Relaxed surfaces of PtFe8 (I4/mmm)

Miller indices refer to the conventional cell with roughly a = 2.9 Å, c = 26.6 Å. A slab's termination, or an adsorbate's site, needn't be the most stable one. Unless it was free, the lattice is the bulk crystal's, which may come from another functional.

A (001) slab (8 Fe and 1 Pt atoms, net moment 22.7 μB), relaxed in r2SCAN with the first 3 atoms held:
9
Lattice="2.8802 0 0 0 2.8802 0 0 0 25.8026" pbc="T T F"
Fe 1.44 1.44 11.356
Fe 0 0 12.774
Fe 1.44 1.44 14.197
Fe 0 0 7.16
Fe 1.44 1.44 8.488
Fe 0 0 9.936
Fe 0 0 15.609
Fe 1.44 1.44 17.071
Pt 0 0 18.594

A (105) slab (40 Fe and 5 Pt atoms, net moment 115.4 μB), relaxed in r2SCAN:
45
Lattice="2.8802 0 0 -1.4401 15.085 0 0 0 26.4751" pbc="T T F"
Fe 0 2.844 7.227
Fe 0 9.129 7.415
Fe 1.44 0.843 7.601
Fe 1.44 7.186 7.933
Pt 1.44 13.847 8.153
Fe 0 5.223 8.476
Fe 0 11.639 8.465
Fe 1.44 3.297 9.084
Fe 1.44 9.726 9.235
Fe 0 1.348 9.604
Fe 0 7.743 9.858
Fe 0 14.491 10.148
Fe 1.44 5.786 10.434
Pt 1.44 12.304 10.625
Fe 0 3.844 11.036
Fe 0 10.204 11.187
Fe 1.44 1.883 11.572
Fe 1.44 8.3 11.808
Fe 1.44 15.015 12.128
Fe 0 6.354 12.389
Fe 0 13.097 12.697
Fe 1.44 4.399 12.962
Pt 1.44 10.961 13.238
Fe 0 2.437 13.513
Fe 0 8.824 13.778
Fe 1.44 0.482 14.086
Fe 1.44 6.907 14.347
Fe 1.44 13.621 14.667
Fe 0 4.953 14.903
Fe 0 11.717 15.288
Fe 1.44 2.992 15.439
Pt 1.44 9.617 15.85
Fe 0 1.05 16.041
Fe 0 7.431 16.327
Fe 0 14.178 16.617
Fe 1.44 5.488 16.871
Fe 1.44 12.196 17.24
Fe 0 3.539 17.392
Fe 1.44 1.613 17.999
Fe 0 10.282 18.01
Pt 1.44 8.074 18.322
Fe 1.44 14.735 18.542
Fe 0 5.993 18.874
Fe 0 12.792 19.06
Fe 1.44 3.993 19.248

A (103) slab (32 Fe and 4 Pt atoms, net moment 93.3 μB), relaxed in r2SCAN:
36
Lattice="2.8802 0 0 -1.4401 13.9419 0 0 0 26.0098" pbc="T T F"
Fe 0 3.06 7.228
Fe 1.44 1.164 7.955
Fe 0 5.673 8.121
Pt 1.44 13.159 8.866
Fe 1.44 3.863 8.96
Fe 0 8.365 8.957
Fe 0 11.049 9.579
Fe 0 2.035 9.824
Fe 1.44 6.571 9.84
Fe 1.44 0.222 10.708
Fe 1.44 9.319 10.656
Fe 0 4.756 10.78
Fe 0 7.487 11.645
Pt 1.44 12.104 11.575
Fe 1.44 2.915 11.654
Fe 0 10.158 12.53
Fe 0 1.088 12.556
Fe 1.44 5.659 12.564
Fe 0 3.82 13.446
Fe 1.44 8.391 13.454
Fe 0 13.263 13.479
Fe 1.44 1.993 14.365
Fe 0 6.565 14.356
Pt 1.44 11.317 14.435
Fe 1.44 4.723 15.229
Fe 0 9.257 15.302
Fe 0 0.16 15.353
Fe 0 2.909 16.17
Fe 1.44 7.445 16.186
Fe 0 12.372 16.431
Fe 0 5.616 17.05
Fe 1.44 1.114 17.053
Pt 1.44 10.263 17.144
Fe 1.44 3.806 17.889
Fe 0 8.316 18.054
Fe 1.44 6.42 18.781

A (107) slab (40 Fe and 5 Pt atoms, net moment 114.9 μB), relaxed in r2SCAN:
45
Lattice="2.8802 0 0 -1.4401 16.6533 0 0 0 25.3949" pbc="T T F"
Fe 0 4.808 7.33
Fe 1.44 2.821 7.485
Fe 0 0.813 7.694
Fe 0 15.454 7.833
Pt 1.44 13.319 8.075
Fe 0 11.115 8.159
Fe 1.44 9.081 8.568
Fe 0 7.029 8.845
Fe 1.44 5.033 9.225
Fe 0 3.014 9.474
Fe 1.44 1.006 9.68
Fe 1.44 15.663 9.887
Fe 0 13.656 10.145
Pt 1.44 11.426 10.345
Fe 0 9.257 10.522
Fe 1.44 7.266 10.88
Fe 0 5.265 11.23
Fe 1.44 3.25 11.48
Fe 0 1.235 11.695
Fe 0 15.872 11.912
Fe 1.44 13.855 12.165
Fe 0 11.87 12.504
Pt 1.44 9.679 12.697
Fe 0 7.488 12.891
Fe 1.44 5.503 13.23
Fe 0 3.487 13.483
Fe 1.44 1.471 13.7
Fe 1.44 16.109 13.915
Fe 0 14.094 14.165
Fe 1.44 12.093 14.515
Fe 0 10.102 14.873
Pt 1.44 7.933 15.05
Fe 0 5.703 15.25
Fe 1.44 3.696 15.508
Fe 0 1.7 15.715
Fe 0 16.344 15.921
Fe 1.44 14.326 16.17
Fe 0 12.33 16.55
Fe 1.44 10.278 16.827
Fe 0 8.243 17.236
Pt 1.44 6.04 17.319
Fe 0 3.905 17.562
Fe 1.44 1.892 17.701
Fe 1.44 16.538 17.91
Fe 0 14.551 18.065

A (109) slab (48 Fe and 6 Pt atoms, net moment 137.2 μB), relaxed in r2SCAN:
54
Lattice="2.8802 0 0 -1.4401 18.539 0 0 0 24.7967" pbc="T T F"
Fe 0 8.426 7.048
Fe 1.44 6.352 7.205
Fe 1.44 2.256 7.319
Fe 0 4.283 7.264
Pt 1.44 10.624 7.265
Fe 0 12.765 7.267
Fe 0 0.243 7.355
Fe 1.44 14.779 7.364
Fe 0 16.778 7.361
Fe 0 6.321 9.137
Fe 1.44 0.241 9.344
Fe 0 2.268 9.312
Fe 1.44 4.292 9.258
Pt 1.44 8.491 9.255
Fe 1.44 12.737 9.341
Fe 0 10.725 9.362
Fe 0 14.737 9.359
Fe 1.44 16.758 9.359
Fe 1.44 2.258 11.34
Fe 0 4.272 11.262
Fe 0 0.233 11.374
Pt 1.44 6.473 11.353
Fe 1.44 10.678 11.395
Fe 0 12.7 11.384
Fe 1.44 14.726 11.388
Fe 0 16.748 11.387
Fe 0 8.673 11.45
Fe 0 2.229 13.347
Fe 1.44 0.224 13.402
Pt 1.44 4.429 13.444
Fe 0 10.669 13.423
Fe 1.44 12.693 13.409
Fe 0 14.714 13.409
Fe 1.44 16.74 13.413
Fe 0 6.629 13.534
Fe 1.44 8.643 13.457
Fe 0 0.176 15.435
Fe 0 12.683 15.438
Fe 1.44 14.704 15.437
Pt 1.44 2.411 15.542
Fe 1.44 6.609 15.539
Fe 0 8.634 15.484
Fe 1.44 10.66 15.453
Fe 0 16.703 15.456
Fe 0 4.58 15.66
Fe 0 10.658 17.441
Fe 1.44 12.663 17.436
Fe 0 14.662 17.433
Pt 1.44 0.278 17.532
Fe 0 6.619 17.532
Fe 1.44 8.646 17.478
Fe 1.44 16.676 17.53
Fe 1.44 4.549 17.591
Fe 0 2.476 17.749

A (110) slab (48 Fe and 6 Pt atoms, net moment 137.3 μB), relaxed in r2SCAN:
54
Lattice="4.0732 0 0 -2.0366 13.2556 0 0 0 24.403" pbc="T T F"
Fe 2.037 1.564 7.013
Fe 0 11.692 7.013
Fe 0 3.018 7.142
Fe 2.037 4.44 7.148
Fe 0 8.816 7.148
Fe 2.037 10.237 7.142
Pt 0 0 7.157
Fe 0 5.912 7.167
Fe 2.037 7.344 7.167
Fe 0 1.644 9.118
Fe 2.037 3.033 9.117
Fe 0 10.222 9.117
Fe 2.037 11.611 9.118
Pt 2.037 0 9.162
Fe 0 4.477 9.153
Fe 2.037 5.909 9.154
Fe 0 7.347 9.154
Fe 2.037 8.779 9.153
Pt 0 0 11.19
Fe 2.037 1.664 11.182
Fe 0 3.058 11.181
Fe 2.037 4.483 11.185
Fe 0 5.914 11.187
Fe 2.037 7.342 11.187
Fe 0 8.773 11.185
Fe 2.037 10.198 11.181
Fe 0 11.591 11.182
Pt 2.037 0 13.213
Fe 0 1.664 13.221
Fe 2.037 3.058 13.222
Fe 0 4.483 13.218
Fe 2.037 5.914 13.216
Fe 0 7.342 13.216
Fe 2.037 8.773 13.218
Fe 0 10.198 13.222
Fe 2.037 11.591 13.221
Pt 0 0 15.241
Fe 2.037 4.477 15.25
Fe 0 5.909 15.249
Fe 2.037 7.347 15.249
Fe 0 8.779 15.25
Fe 2.037 1.644 15.285
Fe 0 3.033 15.286
Fe 2.037 10.222 15.286
Fe 0 11.611 15.285
Pt 2.037 0 17.246
Fe 2.037 5.912 17.236
Fe 0 7.344 17.236
Fe 2.037 3.018 17.262
Fe 0 4.44 17.255
Fe 2.037 8.816 17.255
Fe 0 10.237 17.262
Fe 0 1.564 17.39
Fe 2.037 11.692 17.39

A (101) slab (32 Fe and 4 Pt atoms, net moment 93.2 μB), relaxed in r2SCAN:
36
Lattice="2.8802 0 0 -1.4401 13.3336 0 0 0 25.312" pbc="T T F"
Fe 1.44 1.555 7.171
Fe 1.44 4.381 7.515
Fe 1.44 7.215 7.84
Fe 1.44 10.16 8.042
Pt 1.44 12.973 8.118
Fe 0 2.75 8.653
Fe 0 5.616 9.015
Fe 0 8.489 9.306
Fe 0 11.296 9.56
Fe 1.44 1.058 9.833
Fe 1.44 4.004 10.282
Fe 1.44 6.877 10.613
Fe 1.44 9.713 10.91
Pt 1.44 12.685 11.231
Fe 0 2.372 11.471
Fe 0 5.263 11.865
Fe 0 8.135 12.212
Fe 0 10.911 12.521
Fe 1.44 0.867 12.791
Fe 1.44 3.643 13.1
Fe 1.44 6.515 13.447
Fe 1.44 9.406 13.841
Pt 1.44 12.427 14.081
Fe 0 2.065 14.402
Fe 0 4.901 14.699
Fe 0 7.775 15.03
Fe 0 10.72 15.479
Fe 1.44 0.482 15.752
Fe 1.44 3.289 16.006
Fe 1.44 6.163 16.297
Fe 1.44 9.028 16.659
Pt 1.44 12.139 17.194
Fe 0 1.618 17.27
Fe 0 4.563 17.472
Fe 0 7.397 17.797
Fe 0 10.223 18.141

A (102) slab (64 Fe and 8 Pt atoms, net moment 186.9 μB), relaxed in r2SCAN:
72
Lattice="2.8802 0 0 0 27.1298 0 0 0 26.1749" pbc="T T F"
Fe 0 14.677 7.173
Fe 0 2.534 7.503
Fe 0 17.436 7.796
Fe 0 5.19 8.131
Pt 1.44 12.772 8.131
Fe 1.44 0.718 8.401
Fe 0 20.202 8.445
Fe 0 7.93 8.656
Fe 1.44 15.72 8.786
Fe 0 10.701 8.988
Fe 0 23.071 9.012
Fe 1.44 3.48 9.165
Fe 1.44 18.497 9.432
Pt 0 25.959 9.436
Fe 1.44 6.264 9.753
Fe 0 13.975 9.87
Fe 1.44 21.314 10.053
Fe 0 1.73 10.188
Fe 1.44 9.077 10.229
Fe 0 16.775 10.537
Fe 1.44 24.099 10.616
Fe 0 4.562 10.882
Pt 1.44 11.957 10.858
Fe 1.44 -0.001 11.24
Fe 0 19.566 11.157
Fe 0 7.377 11.447
Fe 1.44 15.035 11.583
Fe 0 22.369 11.786
Fe 1.44 2.811 11.925
Fe 0 10.094 11.989
Fe 1.44 17.831 12.241
Pt 0 25.28 12.47
Fe 1.44 5.668 12.56
Fe 0 13.323 12.634
Fe 1.44 20.633 12.866
Fe 0 1.101 13.013
Fe 1.44 8.489 13.162
Fe 0 16.087 13.309
Fe 1.44 23.396 13.541
Fe 0 3.922 13.615
Pt 1.44 11.44 13.705
Fe 0 18.889 13.934
Fe 1.44 26.625 14.186
Fe 0 6.778 14.25
Fe 1.44 14.35 14.389
Fe 0 21.684 14.592
Fe 1.44 2.212 14.728
Fe 0 9.591 14.935
Fe 1.44 17.154 15.018
Fe 1.44 5.028 15.293
Pt 0 24.763 15.317
Fe 0 12.621 15.559
Fe 1.44 19.945 15.638
Fe 0 0.513 15.946
Fe 1.44 7.859 15.987
Fe 0 15.406 16.122
Fe 1.44 22.744 16.305
Fe 0 3.326 16.422
Pt 1.44 10.76 16.738
Fe 0 18.223 16.743
Fe 0 6.11 17.01
Fe 1.44 13.649 17.163
Fe 1.44 26.018 17.187
Fe 0 21 17.389
Fe 1.44 1.66 17.519
Fe 1.44 16.518 17.73
Fe 0 8.872 17.774
Fe 1.44 4.4 18.044
Pt 0 23.948 18.044
Fe 1.44 19.283 18.379
Fe 1.44 7.055 18.672
Fe 1.44 22.043 19.002

A (112) slab (48 Fe and 6 Pt atoms, net moment 138.2 μB), relaxed in r2SCAN:
54
Lattice="4.0732 0 0 0 13.4112 0 0 0 26.0826" pbc="T T F"
Fe 0 6.933 7.339
Fe 2.037 8.516 7.357
Fe 0 9.841 7.626
Fe 2.037 11.301 7.698
Fe 2.037 0.962 8.146
Pt 0 12.807 8.068
Fe 0 2.367 8.473
Fe 2.037 3.761 8.631
Fe 0 5.152 8.988
Fe 2.037 6.588 9.007
Fe 0 8.052 9.356
Fe 2.037 9.499 9.54
Fe 0 10.878 9.766
Pt 2.037 12.496 10.051
Fe 0 0.714 10.256
Fe 2.037 2.091 10.435
Fe 0 3.49 10.712
Fe 2.037 4.916 10.896
Fe 0 6.321 11.137
Fe 2.037 7.731 11.338
Fe 0 9.143 11.573
Fe 2.037 10.527 11.78
Pt 0 12.183 12.05
Fe 2.037 0.424 12.294
Fe 0 1.798 12.508
Fe 2.037 3.207 12.716
Fe 0 4.613 12.937
Fe 2.037 6.014 13.146
Fe 0 7.421 13.367
Fe 2.037 8.83 13.575
Fe 0 10.204 13.788
Pt 2.037 11.855 14.033
Fe 0 0.101 14.302
Fe 2.037 1.484 14.51
Fe 0 2.897 14.744
Fe 2.037 4.306 14.946
Fe 0 5.712 15.187
Fe 2.037 7.137 15.37
Fe 0 8.537 15.648
Fe 2.037 9.914 15.826
Pt 0 11.542 16.032
Fe 2.037 13.16 16.317
Fe 0 1.128 16.542
Fe 2.037 2.575 16.726
Fe 0 4.04 17.075
Fe 2.037 5.476 17.094
Fe 0 6.867 17.452
Fe 2.037 8.261 17.61
Fe 0 9.665 17.936
Pt 2.037 11.231 18.015
Fe 0 12.738 18.384
Fe 2.037 0.786 18.456
Fe 0 2.112 18.725
Fe 2.037 3.694 18.744
